Relaxed structures from a DFT study of interstitial O in amorphous In-Ga oxide (In:Ga = 1:1)

They can include metastable forms and reference structures, such as a clean host or a free molecule. Learned potentials proposed many of the starting structures, and made any amorphous part.

A periodic cell (Ga36In36O109, charge -2), relaxed in HSE06:
181
Lattice="13.2311 0 0 0 13.2311 0 0 0 13.2311" pbc="T T T"
Ga 0.878 3.343 0.037
In 3.148 0.612 0.103
O 3.2 11.637 0.129
In 11.247 1.069 0.182
O 6.724 3.853 0.16
O 6.839 6.762 0.29
O 9.106 5.026 0.351
In 4.812 10.438 0.471
O 4.268 8.422 0.847
In 10.973 4.291 0.855
O 12.514 5.562 0.921
O 12.746 2.531 1
O 9.348 11.792 1.031
O 1.809 4.468 1.129
Ga 0.198 9.064 1.242
O 1.793 7.485 1.326
Ga 7.633 5.096 1.418
O 4.7 5.516 1.382
O 6.286 11.5 1.4
O 12.287 13.052 1.422
In 5.975 2.465 1.588
O 11.847 10.04 1.729
O 1.988 0.693 1.837
O 9.797 1.346 1.82
In 7.969 10.326 1.889
Ga 3.365 4.515 2.109
In 5.59 7.305 2.057
O 1.569 9.912 2.149
O 4.059 2.832 2.321
Ga 2.967 8.717 2.326
In 0.716 5.951 2.413
O 4.214 13.212 2.421
Ga 9.389 12.892 2.477
Ga 12.122 11.615 2.622
In 2.458 11.806 2.573
In 0.131 1.156 2.692
O 4.014 10.304 2.69
O 7.192 3.791 2.753
O 7.214 6.264 2.838
O 12.905 7.939 2.844
Ga 5.947 12.651 2.817
O 10.414 4.059 2.863
Ga 11.056 8.717 2.922
O 9.295 9.211 2.917
O 6.667 1.146 3.072
O 6.626 8.9 3.11
Ga 3.256 1.428 3.259
Ga 10.299 2.313 3.33
O 10.326 6.939 3.358
O 7.941 12.078 3.352
O 2.465 5.276 3.514
O 0.468 12.139 3.468
O 4.004 7.754 3.648
O 10.694 12.282 3.632
O 1.614 2.114 3.982
Ga 11.001 5.409 4.039
In 8.411 7.635 3.993
O 11.874 1.711 4.074
O 12.825 5.346 4.07
Ga 6.652 4.872 4.207
In 5.161 9.728 4.361
O 11.718 9.762 4.399
O 5.546 11.9 4.532
O 9.222 1.5 4.588
Ga 0.01 8.582 4.591
Ga 7.389 1.733 4.738
O 4.85 4.981 4.745
O 2.684 12.303 4.728
Ga 3.394 6.286 4.766
O 4.209 1.417 4.928
O 1.523 7.152 5.067
O 1.273 9.764 5.166
O 7.696 5.994 5.268
Ga 1.07 11.589 5.335
In 10.954 0.21 5.377
In 7.61 11.934 5.386
O 6.819 3.337 5.454
Ga 4.239 12.87 5.517
Ga 1.433 2.7 5.675
O 10.589 4.813 5.719
Ga 0.167 5.973 5.736
O 9.213 8.456 5.768
O 12.285 7.593 5.879
O 6.945 10.051 5.938
In 4.721 3.214 5.976
O 12.71 12.326 5.969
O 6.965 0.537 6.114
In 10.613 10.029 6.112
O 4.149 9.669 6.165
O 0.193 3.942 6.292
O 9.528 11.991 6.357
In 2.421 8.589 6.513
In 8.675 4.864 6.622
O 3.552 6.777 6.607
O 2.759 3.502 6.709
In 11.471 3.301 6.949
O 1.432 1.298 6.954
O 11.69 1.244 7.078
Ga 8.021 8.853 7.059
O 9.423 3.083 7.326
O 1.57 11.447 7.338
O 4.599 12.429 7.282
Ga 0.007 0.2 7.351
O 0.304 6.255 7.582
In 5.546 10.284 7.567
Ga 12.569 7.892 7.725
O 12 9.874 7.655
O 4.66 2.098 7.782
O 9.197 9.929 8.002
Ga 2.838 1.97 8.145
O 6.588 8.434 8.072
O 1.045 8.803 8.101
In 6.267 0.753 8.181
O 8.598 6.139 8.211
Ga 8.898 11.948 8.25
In 0.913 4.466 8.356
Ga 3.83 6.369 8.389
O 7.034 11.611 8.438
O 5.451 5.465 8.584
Ga 0.291 10.697 8.569
In 3.072 11.944 8.725
O 7.046 2.781 8.798
O 12.187 3.9 8.822
O 8.329 0.507 8.915
Ga 8.898 2.534 8.972
O 11.229 7.644 8.983
O 13.074 12.545 8.958
O 2.611 5.3 9.219
O 3.627 8.053 9.178
O 10.346 11.796 9.345
O 2.647 0.576 9.394
In 6.974 6.812 9.364
O 1.782 2.846 9.49
In 10.686 9.654 9.491
O 4.671 10.594 9.455
Ga 5.949 3.982 9.585
In 10.004 6.155 9.798
O 10.208 1.651 10.049
In 11.563 0.042 10.144
O 9.424 4.047 10.1
In 1.717 8.617 10.078
O 1.889 10.823 10.075
O 5.589 0.295 10.236
O 12.82 9.658 10.17
In 6.318 11.611 10.494
O 8.627 7.588 10.552
Ga 4.618 9.012 10.585
Ga 1.435 1.274 10.734
In 11.615 3.385 10.744
O 4.816 3.167 10.803
Ga 8.82 0.506 10.882
O 6.924 5.005 10.863
O 12.819 1.511 10.991
In 2.684 4.122 10.982
O 5.793 7.609 10.959
O 11.238 5.48 11.312
O 1.283 7.095 11.357
O 8.116 12.072 11.367
Ga 5.778 1.67 11.457
O 7.67 1.835 11.576
O 10.609 10.157 11.609
O 0.479 4.301 11.725
O 3.11 9.132 11.696
O 5.752 10.104 11.825
O 1.792 13.09 11.88
In 8.48 3.791 11.957
O 3.657 5.616 11.998
Ga 12.346 9.713 11.981
Ga 1.929 11.247 11.96
O 10.383 13.063 11.966
In 7.47 8.214 12.132
In 12.85 6.297 12.22
O 2.219 2.375 12.273
In 5.591 5.412 12.477
Ga 9.364 11.224 12.504
O 10.54 2.902 12.581
In 2.837 7.326 12.771
O 0.528 10.479 12.838
O 12.484 8.214 13.049
O 5.12 1.319 13.147
O 8.307 9.709 13.144
